Relaxed structures: Fm-3m Pt(111) on P63/mmc Nb2GaC(0001)

4 cells of Pt(111) on 3 of Nb2GaC(0001), with [1-10] along [1-100]; the film is strained by −2.7% and −2.7% in the plane and +3.8% along its normal. The learned potential PET-MAD placed the film on the substrate, for up to three pairs of terminations. DFT then relaxed up to 6 Å on each side of the interface, with the rest of the substrate held and the rest of the film rigid, and the same atoms of each slab alone.

The interface (C6Ga6Nb12Pt24), relaxed in r2SCAN+rVV10:
48
Lattice="0 5.4146 0 -4.6892 -2.7073 0 0 0 40.32" pbc="T T F"
Ga -4.686 -0.906 7.418
Ga -3.123 1.801 7.418
Ga -1.56 4.508 7.418
Nb -3.128 -1.805 9.52
Nb -1.565 0.902 9.52
Nb -0.002 3.61 9.52
C -3.129 0 10.744
C -0.003 0 10.744
C -1.566 2.707 10.744
Nb -1.566 -0.903 11.969
Nb -3.129 1.805 11.969
Nb -0.003 1.805 11.969
Ga -3.126 -1.805 14.131
Ga -1.563 0.902 14.131
Ga 0 3.61 14.131
Nb -1.579 -0.907 16.307
Nb -3.122 1.802 16.293
Nb -0.003 1.82 16.304
C -0.01 0.004 17.46
C -3.132 0.001 17.584
C -1.567 2.714 17.58
Nb -1.536 0.893 18.754
Nb -4.676 0.966 18.76
Nb -3.179 3.563 18.764
Pt -0.169 0.068 21
Pt -2.586 1.46 21.04
Pt -2.479 -1.23 21.122
Pt -0.199 2.717 21.109
Pt -4.079 -1.266 23.495
Pt -1.737 0.113 23.485
Pt -4.096 1.444 23.482
Pt -1.746 2.803 23.493
Pt -3.276 0.156 25.854
Pt -0.925 1.514 25.852
Pt -3.276 2.857 25.853
Pt -0.937 4.221 25.85
Pt -2.462 -1.134 28.197
Pt -0.117 0.22 28.197
Pt -2.462 1.573 28.197
Pt -0.117 2.927 28.197
Pt -4.025 -1.135 30.54
Pt -1.681 0.218 30.54
Pt -4.025 1.572 30.54
Pt -1.681 2.926 30.54
Pt -3.244 0.221 32.926
Pt -0.9 1.574 32.926
Pt -3.244 2.928 32.926
Pt -0.9 4.282 32.926

The strained slab of Fm-3m Pt(111) alone (Pt24), relaxed in r2SCAN+rVV10:
24
Lattice="0 5.4146 0 -4.6892 -2.7073 0 0 0 25.6" pbc="T T F"
Pt -3.318 0.07 6.891
Pt -0.974 1.424 6.891
Pt -3.318 2.778 6.891
Pt -0.974 4.131 6.891
Pt -4.635 -2.209 9.284
Pt -2.291 -0.855 9.284
Pt -4.635 0.499 9.284
Pt -2.291 1.852 9.284
Pt -3.518 -0.272 11.644
Pt -1.173 1.082 11.644
Pt -3.518 2.436 11.644
Pt -1.173 3.789 11.644
Pt -2.496 -1.21 14.008
Pt -0.152 0.144 14.008
Pt -2.496 1.498 14.008
Pt -0.152 2.851 14.008
Pt -4.059 -1.211 16.351
Pt -1.715 0.142 16.351
Pt -4.059 1.496 16.351
Pt -1.715 2.85 16.351
Pt -3.278 0.145 18.737
Pt -0.934 1.498 18.737
Pt -3.278 2.852 18.737
Pt -0.934 4.206 18.737
